Relaxed crystal structures

Fe3Ge (Pm-3m), relaxed in PBE:
{"group": "Pm-3m", "cell": {"a": 3.638}, "sites": [["Ge", "1a", 0, 0, 0], ["Fe", "3c", 0, 0.5, 0.5]]}

FeCo3 (Pm-3m), relaxed in PBE:
{"group": "Pm-3m", "cell": {"a": 3.544}, "sites": [["Fe", "1a", 0, 0, 0], ["Co", "3c", 0, 0.5, 0.5]]}

Fe3Al (Pm-3m), relaxed in PBE:
{"group": "Pm-3m", "cell": {"a": 3.65}, "sites": [["Al", "1a", 0, 0, 0], ["Fe", "3c", 0, 0.5, 0.5]]}

FePd3 (Pm-3m), relaxed in PBE:
{"group": "Pm-3m", "cell": {"a": 3.89}, "sites": [["Fe", "1a", 0, 0, 0], ["Pd", "3c", 0, 0.5, 0.5]]}

Fe3Zn (Pm-3m), relaxed in PBE:
{"group": "Pm-3m", "cell": {"a": 3.653}, "sites": [["Zn", "1a", 0, 0, 0], ["Fe", "3c", 0, 0.5, 0.5]]}

Fe3Sn (Pm-3m), relaxed in PBE:
{"group": "Pm-3m", "cell": {"a": 3.812}, "sites": [["Sn", "1a", 0, 0, 0], ["Fe", "3c", 0, 0.5, 0.5]]}
